Relaxed structures from a DFT study of these cases:
- a 2-atom Ti cluster on bare InP(110)
- a single Ti adatom on bare InP(110)
- a 3-atom Ti cluster on bare InP(110)

They can include metastable forms and reference structures, such as a clean host or a free molecule. Learned potentials proposed many of the starting structures, and made any amorphous part.

A slab (In30P30Ti, net moment 2 μB), relaxed in r2SCAN+rVV10 with the first 24 atoms held:
61
Lattice="12.4857 0 0 0 11.7716 0 0 0 27.3" pbc="T T F"
P 2.081 1.657 2.001
P 6.243 1.657 2.001
P 10.405 1.657 2.001
P 2.081 7.543 2.001
P 6.243 7.543 2.001
P 10.405 7.543 2.001
In 0 0.414 2.651
In 4.162 0.414 2.651
In 8.324 0.414 2.651
In 0 6.3 2.651
In 4.162 6.3 2.651
In 8.324 6.3 2.651
In 2.081 2.927 4.232
In 6.243 2.927 4.232
In 10.405 2.927 4.232
In 2.081 8.813 4.232
In 6.243 8.813 4.232
In 10.405 8.813 4.232
P 0 4.406 4.312
P 4.162 4.406 4.312
P 8.324 4.406 4.312
P 0 10.292 4.312
P 4.162 10.292 4.312
P 8.324 10.292 4.312
In 8.323 0.007 6.379
P 2.08 1.494 6.394
P 6.24 1.498 6.384
P 10.407 1.497 6.383
In 0.004 5.9 6.394
In 4.154 5.901 6.393
In 8.322 5.895 6.403
P 2.079 7.411 6.408
P 6.235 7.389 6.375
P 10.41 7.389 6.376
In 0 11.759 6.406
In 4.16 11.763 6.404
P 8.323 10.226 8.419
In 2.083 2.944 8.523
In 6.291 2.979 8.48
In 10.358 2.977 8.48
P 4.17 4.409 8.475
P 12.479 4.407 8.476
P 8.325 4.517 8.533
P 4.201 10.285 8.499
P 12.446 10.281 8.502
In 6.265 8.717 8.581
In 10.38 8.715 8.585
In 2.083 8.836 8.577
In 8.321 0.321 10.049
In 0.026 0.443 10.118
In 4.14 0.445 10.119
In 0.001 6.29 10.167
In 4.163 6.29 10.168
Ti 8.321 6.168 10.389
P 6.304 1.657 10.723
P 10.344 1.651 10.721
P 2.082 1.709 10.796
P 10.365 7.443 10.778
P 2.082 7.537 10.798
P 6.28 7.451 10.777
In 8.338 3.524 11.868

A slab (In30P30Ti, net moment 2 μB), relaxed in PBEsol with the first 24 atoms held:
61
Lattice="12.4857 0 0 0 11.7716 0 0 0 27.3" pbc="T T F"
P 2.081 1.657 2.001
P 6.243 1.657 2.001
P 10.405 1.657 2.001
P 2.081 7.543 2.001
P 6.243 7.543 2.001
P 10.405 7.543 2.001
In 0 0.414 2.651
In 4.162 0.414 2.651
In 8.324 0.414 2.651
In 0 6.3 2.651
In 4.162 6.3 2.651
In 8.324 6.3 2.651
In 2.081 2.927 4.232
In 6.243 2.927 4.232
In 10.405 2.927 4.232
In 2.081 8.813 4.232
In 6.243 8.813 4.232
In 10.405 8.813 4.232
P 0 4.406 4.312
P 4.162 4.406 4.312
P 8.324 4.406 4.312
P 0 10.292 4.312
P 4.162 10.292 4.312
P 8.324 10.292 4.312
In 8.324 0.013 6.371
P 2.081 1.492 6.387
P 6.239 1.494 6.374
P 10.409 1.495 6.374
In 0.007 5.91 6.382
In 4.156 5.91 6.382
In 8.324 5.911 6.384
P 2.081 7.415 6.403
P 6.235 7.394 6.368
P 10.412 7.393 6.368
In 0.003 11.76 6.402
In 4.159 11.76 6.402
P 8.324 10.229 8.409
In 2.081 2.948 8.504
In 6.285 2.974 8.462
In 10.362 2.974 8.463
P 4.17 4.406 8.453
P 12.477 4.407 8.453
P 8.324 4.522 8.512
P 4.205 10.279 8.496
P 12.443 10.279 8.496
In 6.271 8.717 8.569
In 10.377 8.717 8.569
In 2.081 8.837 8.568
In 8.325 0.345 10.011
In 0.027 0.485 10.066
In 4.134 0.485 10.065
In 0.002 6.295 10.129
In 4.159 6.294 10.129
Ti 8.324 6.176 10.309
P 6.317 1.675 10.718
P 10.331 1.675 10.719
P 6.303 7.416 10.744
P 10.345 7.417 10.745
P 2.081 1.735 10.78
P 2.081 7.536 10.785
In 8.32 3.546 11.633

A slab (In30P30Ti, net moment 2 μB), relaxed in rev-vdW-DF2 with the first 24 atoms held:
61
Lattice="12.4857 0 0 0 11.7716 0 0 0 27.3" pbc="T T F"
P 2.081 1.657 2.001
P 6.243 1.657 2.001
P 10.405 1.657 2.001
P 2.081 7.543 2.001
P 6.243 7.543 2.001
P 10.405 7.543 2.001
In 0 0.414 2.651
In 4.162 0.414 2.651
In 8.324 0.414 2.651
In 0 6.3 2.651
In 4.162 6.3 2.651
In 8.324 6.3 2.651
In 2.081 2.927 4.232
In 6.243 2.927 4.232
In 10.405 2.927 4.232
In 2.081 8.813 4.232
In 6.243 8.813 4.232
In 10.405 8.813 4.232
P 0 4.406 4.312
P 4.162 4.406 4.312
P 8.324 4.406 4.312
P 0 10.292 4.312
P 4.162 10.292 4.312
P 8.324 10.292 4.312
In 8.324 0.004 6.409
P 2.081 1.503 6.425
P 6.241 1.509 6.414
P 10.407 1.509 6.414
In 0.005 5.894 6.423
In 4.157 5.894 6.424
In 8.324 5.88 6.432
P 2.081 7.418 6.437
P 6.24 7.394 6.403
P 10.408 7.394 6.403
In 0.001 11.754 6.439
In 4.161 11.754 6.439
P 4.172 4.414 8.532
P 12.476 4.414 8.532
P 8.324 10.233 8.473
In 2.081 2.93 8.587
In 6.292 2.96 8.552
In 10.356 2.959 8.551
P 8.325 4.542 8.612
In 6.273 8.696 8.64
In 10.374 8.695 8.641
In 2.081 8.812 8.641
P 4.205 10.277 8.555
P 12.442 10.276 8.555
In 8.323 0.315 10.151
In 0.027 0.433 10.215
In 4.135 0.433 10.215
In 4.169 6.277 10.276
In 12.477 6.275 10.277
Ti 8.324 6.212 10.419
P 6.305 1.671 10.84
P 10.342 1.671 10.84
P 2.081 1.735 10.906
P 6.308 7.468 10.891
P 10.339 7.469 10.893
P 2.081 7.558 10.916
In 8.325 3.591 11.936

A slab (In30P30Ti2, net moment 2 μB), relaxed in r2SCAN+rVV10 with the first 24 atoms held:
62
Lattice="12.4857 0 0 0 11.7716 0 0 0 27.3" pbc="T T F"
P 2.081 1.657 2.001
P 6.243 1.657 2.001
P 10.405 1.657 2.001
P 2.081 7.543 2.001
P 6.243 7.543 2.001
P 10.405 7.543 2.001
In 0 0.414 2.651
In 4.162 0.414 2.651
In 8.324 0.414 2.651
In 0 6.3 2.651
In 4.162 6.3 2.651
In 8.324 6.3 2.651
In 2.081 2.927 4.232
In 6.243 2.927 4.232
In 10.405 2.927 4.232
In 2.081 8.813 4.232
In 6.243 8.813 4.232
In 10.405 8.813 4.232
P 0 4.406 4.312
P 4.162 4.406 4.312
P 8.324 4.406 4.312
P 0 10.292 4.312
P 4.162 10.292 4.312
P 8.324 10.292 4.312
P 10.407 1.422 6.293
In 4.177 -0.001 6.403
P 2.101 1.515 6.403
P 6.254 1.508 6.391
In 0.002 5.946 6.37
In 4.164 5.881 6.403
In 8.296 5.935 6.371
P 2.098 7.396 6.391
P 6.221 7.421 6.394
P 10.4 7.413 6.415
In 8.301 11.741 6.401
In 0.049 11.756 6.425
In 10.238 2.954 8.269
P 8.23 4.452 8.438
In 6.173 2.935 8.543
P 4.085 4.399 8.485
P 12.405 4.407 8.459
In 2.142 8.813 8.546
P 8.394 10.25 8.485
P 0.05 10.282 8.509
P 4.201 10.345 8.503
In 10.497 8.742 8.648
In 6.253 8.831 8.57
In 2.098 2.755 8.674
In 8.179 0.4 10.073
In 4.003 0.466 10.217
In 4.188 6.3 10.153
In 8.388 6.292 10.171
In 0.337 0.194 10.362
Ti 12.277 3.019 10.438
P 10.392 1.595 10.479
In 0.154 6.095 10.571
P 6.213 1.689 10.78
P 6.29 7.526 10.778
P 2.16 7.608 10.772
P 10.491 7.46 10.85
Ti 2.003 2.086 11.526
P 0.871 4.111 12.177

A slab (In30P30Ti2), relaxed in r2SCAN+rVV10 with the first 24 atoms held:
62
Lattice="12.4857 0 0 0 11.7716 0 0 0 27.3" pbc="T T F"
P 2.081 1.657 2.001
P 6.243 1.657 2.001
P 10.405 1.657 2.001
P 2.081 7.543 2.001
P 6.243 7.543 2.001
P 10.405 7.543 2.001
In 0 0.414 2.651
In 4.162 0.414 2.651
In 8.324 0.414 2.651
In 0 6.3 2.651
In 4.162 6.3 2.651
In 8.324 6.3 2.651
In 2.081 2.927 4.232
In 6.243 2.927 4.232
In 10.405 2.927 4.232
In 2.081 8.813 4.232
In 6.243 8.813 4.232
In 10.405 8.813 4.232
P 0 4.406 4.312
P 4.162 4.406 4.312
P 8.324 4.406 4.312
P 0 10.292 4.312
P 4.162 10.292 4.312
P 8.324 10.292 4.312
In 8.354 0.08 6.316
P 10.405 7.355 6.346
In 4.175 0.004 6.411
In 12.478 0.035 6.377
P 2.077 1.498 6.389
P 6.243 1.506 6.37
P 10.412 1.559 6.433
In 4.181 5.833 6.406
In 0.039 5.915 6.387
P 6.259 7.337 6.353
P 2.124 7.421 6.433
In 8.319 5.816 6.474
P 8.201 10.308 8.326
In 10.453 8.825 8.408
In 6.332 2.889 8.539
In 1.985 2.952 8.513
P 4.133 4.273 8.463
P 12.383 4.436 8.462
P 0.005 10.378 8.494
In 10.221 3.014 8.587
In 2.069 8.864 8.606
P 4.224 10.355 8.577
P 8.223 4.572 8.674
In 5.812 8.082 8.757
Ti 6.433 10.798 9.762
In 3.905 6.359 9.858
In 12.371 6.356 10.094
In 12.427 0.509 10.17
In 3.968 0.544 10.289
Ti 8.508 9.161 10.449
P 6.353 1.35 10.627
P 10.207 7.528 10.702
P 1.966 1.823 10.841
P 1.941 7.559 10.838
In 8.869 0.089 10.948
P 10.519 1.949 10.898
In 7.878 5.829 11.235
P 6.353 8.84 11.226

A slab (In30P30Ti2, net moment 2 μB), relaxed in r2SCAN+rVV10 with the first 24 atoms held:
62
Lattice="12.4857 0 0 0 11.7716 0 0 0 27.3" pbc="T T F"
P 2.081 1.657 2.001
P 6.243 1.657 2.001
P 10.405 1.657 2.001
P 2.081 7.543 2.001
P 6.243 7.543 2.001
P 10.405 7.543 2.001
In 0 0.414 2.651
In 4.162 0.414 2.651
In 8.324 0.414 2.651
In 0 6.3 2.651
In 4.162 6.3 2.651
In 8.324 6.3 2.651
In 2.081 2.927 4.232
In 6.243 2.927 4.232
In 10.405 2.927 4.232
In 2.081 8.813 4.232
In 6.243 8.813 4.232
In 10.405 8.813 4.232
P 0 4.406 4.312
P 4.162 4.406 4.312
P 8.324 4.406 4.312
P 0 10.292 4.312
P 4.162 10.292 4.312
P 8.324 10.292 4.312
P 6.202 1.441 6.315
P 10.398 1.448 6.305
In 4.09 0.001 6.397
P 2.054 1.554 6.442
In 0.036 5.907 6.41
In 4.148 5.929 6.383
In 8.354 5.872 6.407
P 2.093 7.446 6.42
P 6.27 7.371 6.395
P 10.415 7.368 6.373
In 0.004 11.745 6.418
In 8.319 11.764 6.414
In 6.148 2.924 8.339
P 8.428 4.203 8.408
In 10.735 2.613 8.545
P 4.184 4.52 8.511
In 6.37 8.809 8.513
In 10.369 8.799 8.491
P 4.235 10.313 8.504
P 12.451 10.318 8.544
In 2.085 3.033 8.609
P 12.481 4.528 8.557
In 2.089 8.899 8.581
P 8.367 10.399 8.555
In 12.446 0.744 9.883
In 4.036 0.473 10.113
In 4.219 6.417 10.216
In 0.093 6.454 10.194
Ti 8.312 2.939 10.385
Ti 8.155 0.138 10.533
P 6.241 1.689 10.633
P 10.276 7.405 10.663
P 6.446 7.499 10.715
In 8.315 5.681 10.798
P 2.079 1.764 10.87
P 2.161 7.685 10.873
P 10.091 1.539 11.003
In 8.531 9.225 11.576

A slab (In30P30Ti2), relaxed in PBEsol with the first 24 atoms held:
62
Lattice="12.4857 0 0 0 11.7716 0 0 0 27.3" pbc="T T F"
P 2.081 1.657 2.001
P 6.243 1.657 2.001
P 10.405 1.657 2.001
P 2.081 7.543 2.001
P 6.243 7.543 2.001
P 10.405 7.543 2.001
In 0 0.414 2.651
In 4.162 0.414 2.651
In 8.324 0.414 2.651
In 0 6.3 2.651
In 4.162 6.3 2.651
In 8.324 6.3 2.651
In 2.081 2.927 4.232
In 6.243 2.927 4.232
In 10.405 2.927 4.232
In 2.081 8.813 4.232
In 6.243 8.813 4.232
In 10.405 8.813 4.232
P 0 4.406 4.312
P 4.162 4.406 4.312
P 8.324 4.406 4.312
P 0 10.292 4.312
P 4.162 10.292 4.312
P 8.324 10.292 4.312
In 8.354 0.102 6.294
P 6.268 7.316 6.326
P 10.407 7.355 6.339
In 4.173 0.013 6.404
In 12.484 0.048 6.364
P 2.08 1.512 6.39
P 6.239 1.515 6.367
P 10.418 1.567 6.431
In 4.179 5.834 6.402
In 0.04 5.918 6.384
P 2.128 7.419 6.423
In 8.332 5.806 6.471
P 8.149 10.297 8.274
In 10.443 8.846 8.383
In 6.331 2.895 8.53
In 1.992 2.968 8.51
P 4.141 4.293 8.468
P 12.378 4.438 8.46
P 0.01 10.374 8.467
In 10.223 3.012 8.586
In 2.073 8.864 8.587
P 4.224 10.357 8.564
P 8.228 4.576 8.682
In 5.822 8.109 8.7
Ti 6.409 10.811 9.724
In 3.91 6.398 9.838
In 12.435 0.506 10.128
In 12.355 6.395 10.051
In 3.977 0.551 10.27
Ti 8.473 9.14 10.369
P 6.365 1.347 10.606
P 10.168 7.543 10.668
P 1.965 1.822 10.825
P 1.931 7.576 10.819
In 8.856 0.059 10.862
P 10.517 1.917 10.883
In 7.737 5.956 11.146
P 6.324 8.856 11.171

A slab (In30P30Ti2), relaxed in rev-vdW-DF2 with the first 24 atoms held:
62
Lattice="12.4857 0 0 0 11.7716 0 0 0 27.3" pbc="T T F"
P 2.081 1.657 2.001
P 6.243 1.657 2.001
P 10.405 1.657 2.001
P 2.081 7.543 2.001
P 6.243 7.543 2.001
P 10.405 7.543 2.001
In 0 0.414 2.651
In 4.162 0.414 2.651
In 8.324 0.414 2.651
In 0 6.3 2.651
In 4.162 6.3 2.651
In 8.324 6.3 2.651
In 2.081 2.927 4.232
In 6.243 2.927 4.232
In 10.405 2.927 4.232
In 2.081 8.813 4.232
In 6.243 8.813 4.232
In 10.405 8.813 4.232
P 0 4.406 4.312
P 4.162 4.406 4.312
P 8.324 4.406 4.312
P 0 10.292 4.312
P 4.162 10.292 4.312
P 8.324 10.292 4.312
In 8.352 0.072 6.34
In 12.48 0.026 6.413
P 2.079 1.507 6.421
P 6.242 1.514 6.396
In 4.179 5.828 6.441
In 0.042 5.909 6.423
P 6.263 7.341 6.369
P 10.404 7.362 6.373
In 4.175 11.766 6.448
P 10.412 1.569 6.473
In 8.321 5.8 6.506
P 2.128 7.433 6.461
P 8.157 10.298 8.383
P 4.138 4.285 8.525
P 12.379 4.436 8.522
In 10.442 8.805 8.473
In 1.991 2.941 8.579
In 6.335 2.879 8.59
P 0.009 10.375 8.556
P 4.247 10.363 8.645
In 10.207 3.005 8.665
In 2.089 8.848 8.672
P 8.216 4.598 8.751
In 5.901 8.095 8.804
Ti 6.413 10.843 9.84
In 3.988 6.368 9.992
In 12.388 6.351 10.201
In 12.426 0.503 10.273
In 3.958 0.519 10.455
Ti 8.493 9.15 10.498
P 6.366 1.38 10.726
P 10.193 7.542 10.822
P 1.958 1.86 10.958
P 10.519 1.978 11.018
P 1.976 7.579 10.95
In 8.885 0.07 11.066
In 7.746 5.884 11.335
P 6.34 8.902 11.332

A slab (In30P30Ti3), relaxed in r2SCAN+rVV10 with the first 24 atoms held:
63
Lattice="12.4857 0 0 0 11.7716 0 0 0 27.3" pbc="T T F"
P 2.081 1.657 2.001
P 6.243 1.657 2.001
P 10.405 1.657 2.001
P 2.081 7.543 2.001
P 6.243 7.543 2.001
P 10.405 7.543 2.001
In 0 0.414 2.651
In 4.162 0.414 2.651
In 8.324 0.414 2.651
In 0 6.3 2.651
In 4.162 6.3 2.651
In 8.324 6.3 2.651
In 2.081 2.927 4.232
In 6.243 2.927 4.232
In 10.405 2.927 4.232
In 2.081 8.813 4.232
In 6.243 8.813 4.232
In 10.405 8.813 4.232
P 0 4.406 4.312
P 4.162 4.406 4.312
P 8.324 4.406 4.312
P 0 10.292 4.312
P 4.162 10.292 4.312
P 8.324 10.292 4.312
P 2.08 1.349 6.198
P 6.239 1.512 6.399
P 10.406 1.51 6.396
In 4.189 5.939 6.359
In 8.326 5.929 6.405
In 12.473 5.938 6.361
P 2.088 7.378 6.37
P 6.252 7.439 6.45
P 10.406 7.434 6.446
In 4.196 11.707 6.439
In 12.45 11.707 6.438
In 8.325 11.754 6.422
P 0.207 4.358 8.399
P 3.937 4.352 8.389
In 2.078 2.318 8.49
In 6.336 2.916 8.541
In 10.301 2.916 8.539
In 2.081 8.782 8.518
P 8.339 10.355 8.548
P 8.318 4.567 8.58
In 6.215 8.893 8.629
In 10.446 8.88 8.625
P 0.041 10.329 8.559
P 4.125 10.326 8.559
Ti 2.082 5.106 9.816
In 8.319 0.814 9.859
In 8.314 6.503 10.27
In 0.631 0.348 10.36
In 3.544 0.347 10.361
Ti 4.167 3.217 10.557
Ti 12.476 3.215 10.562
P 2.078 7.324 10.609
P 5.931 1.668 10.844
P 10.711 1.664 10.834
In 4.59 6.04 10.876
In 12.056 6.032 10.89
P 6.311 7.829 10.949
P 10.329 7.814 10.94
P 2.079 3.355 11.604

A slab (In30P30Ti3), relaxed in r2SCAN+rVV10 with the first 24 atoms held:
63
Lattice="12.4857 0 0 0 11.7716 0 0 0 27.3" pbc="T T F"
P 2.081 1.657 2.001
P 6.243 1.657 2.001
P 10.405 1.657 2.001
P 2.081 7.543 2.001
P 6.243 7.543 2.001
P 10.405 7.543 2.001
In 0 0.414 2.651
In 4.162 0.414 2.651
In 8.324 0.414 2.651
In 0 6.3 2.651
In 4.162 6.3 2.651
In 8.324 6.3 2.651
In 2.081 2.927 4.232
In 6.243 2.927 4.232
In 10.405 2.927 4.232
In 2.081 8.813 4.232
In 6.243 8.813 4.232
In 10.405 8.813 4.232
P 0 4.406 4.312
P 4.162 4.406 4.312
P 8.324 4.406 4.312
P 0 10.292 4.312
P 4.162 10.292 4.312
P 8.324 10.292 4.312
P 10.405 7.231 6.2
In 0.033 0.082 6.343
In 8.29 0.082 6.342
In 4.161 0.002 6.425
P 10.405 1.497 6.366
In 0.037 5.819 6.434
In 8.286 5.819 6.434
P 2.083 7.378 6.375
P 6.24 7.378 6.375
P 6.216 1.55 6.455
P 2.107 1.55 6.455
In 4.162 5.848 6.463
P 8.506 10.257 8.374
P 12.303 10.256 8.374
In 10.404 2.925 8.495
P 8.343 4.433 8.546
P 12.465 4.432 8.545
In 10.405 8.253 8.466
In 2.124 8.741 8.517
In 6.198 8.742 8.517
In 2.134 3.054 8.606
In 6.19 3.054 8.606
P 4.162 4.605 8.641
P 4.161 10.333 8.579
Ti 10.404 11.059 9.768
In 4.161 0.534 10.251
In 8.944 6.254 10.293
In 11.867 6.253 10.292
Ti 8.371 9.168 10.549
Ti 12.439 9.168 10.55
P 10.403 1.486 10.59
P 1.694 7.596 10.778
P 6.629 7.598 10.779
In 0.431 0.194 10.865
In 7.895 0.196 10.865
P 2.197 1.93 10.911
P 6.126 1.929 10.911
In 4.163 5.713 11.254
P 10.405 9.369 11.656

A slab (In30P30Ti3), relaxed in PBEsol with the first 24 atoms held:
63
Lattice="12.4857 0 0 0 11.7716 0 0 0 27.3" pbc="T T F"
P 2.081 1.657 2.001
P 6.243 1.657 2.001
P 10.405 1.657 2.001
P 2.081 7.543 2.001
P 6.243 7.543 2.001
P 10.405 7.543 2.001
In 0 0.414 2.651
In 4.162 0.414 2.651
In 8.324 0.414 2.651
In 0 6.3 2.651
In 4.162 6.3 2.651
In 8.324 6.3 2.651
In 2.081 2.927 4.232
In 6.243 2.927 4.232
In 10.405 2.927 4.232
In 2.081 8.813 4.232
In 6.243 8.813 4.232
In 10.405 8.813 4.232
P 0 4.406 4.312
P 4.162 4.406 4.312
P 8.324 4.406 4.312
P 0 10.292 4.312
P 4.162 10.292 4.312
P 8.324 10.292 4.312
P 10.405 7.219 6.187
In 0.035 0.099 6.326
In 8.289 0.099 6.326
In 4.162 0.015 6.408
P 10.405 1.507 6.363
P 2.111 1.56 6.449
P 6.213 1.56 6.449
In 0.041 5.818 6.432
In 8.283 5.818 6.432
P 2.084 7.374 6.367
P 6.24 7.374 6.367
In 4.162 5.847 6.46
P 8.511 10.26 8.342
P 12.299 10.26 8.342
In 10.405 8.257 8.442
In 10.405 2.932 8.488
P 8.337 4.43 8.546
P 12.473 4.429 8.545
In 2.116 8.765 8.488
In 6.207 8.765 8.488
P 4.162 10.336 8.546
In 2.141 3.048 8.603
In 6.184 3.048 8.603
P 4.162 4.605 8.643
Ti 10.405 11.032 9.726
In 4.162 0.524 10.213
In 8.937 6.285 10.246
In 11.874 6.285 10.245
Ti 8.376 9.152 10.492
Ti 12.434 9.152 10.493
P 10.405 1.461 10.553
In 0.412 0.181 10.804
In 7.912 0.18 10.804
P 1.706 7.62 10.75
P 6.617 7.621 10.751
P 2.197 1.906 10.897
P 6.128 1.906 10.897
In 4.161 5.817 11.197
P 10.405 9.34 11.603

A slab (In30P30Ti3), relaxed in rev-vdW-DF2 with the first 24 atoms held:
63
Lattice="12.4857 0 0 0 11.7716 0 0 0 27.3" pbc="T T F"
P 2.081 1.657 2.001
P 6.243 1.657 2.001
P 10.405 1.657 2.001
P 2.081 7.543 2.001
P 6.243 7.543 2.001
P 10.405 7.543 2.001
In 0 0.414 2.651
In 4.162 0.414 2.651
In 8.324 0.414 2.651
In 0 6.3 2.651
In 4.162 6.3 2.651
In 8.324 6.3 2.651
In 2.081 2.927 4.232
In 6.243 2.927 4.232
In 10.405 2.927 4.232
In 2.081 8.813 4.232
In 6.243 8.813 4.232
In 10.405 8.813 4.232
P 0 4.406 4.312
P 4.162 4.406 4.312
P 8.324 4.406 4.312
P 0 10.292 4.312
P 4.162 10.292 4.312
P 8.324 10.292 4.312
P 10.405 7.247 6.236
In 0.034 0.073 6.372
In 8.29 0.073 6.372
P 10.405 1.505 6.396
P 2.083 7.386 6.405
P 6.241 7.386 6.404
In 4.162 -0.001 6.45
P 2.109 1.559 6.483
P 6.215 1.559 6.483
In 0.035 5.811 6.468
In 4.162 5.836 6.498
In 8.289 5.811 6.468
P 8.515 10.259 8.443
P 12.294 10.259 8.443
In 10.405 2.908 8.559
P 8.339 4.433 8.607
P 12.471 4.432 8.606
In 10.405 8.211 8.55
In 2.129 8.743 8.572
In 6.194 8.744 8.572
P 4.162 10.356 8.633
In 2.141 3.039 8.666
In 6.184 3.039 8.666
P 4.162 4.618 8.711
Ti 10.405 11.055 9.849
In 4.162 0.546 10.361
In 8.922 6.238 10.414
In 11.889 6.238 10.412
Ti 8.364 9.154 10.614
Ti 12.445 9.154 10.614
P 10.405 1.483 10.681
P 1.738 7.641 10.889
P 6.585 7.642 10.889
In 0.447 0.174 10.977
In 7.877 0.174 10.977
P 2.191 1.968 11.025
P 6.132 1.967 11.025
In 4.162 5.695 11.382
P 10.405 9.352 11.734
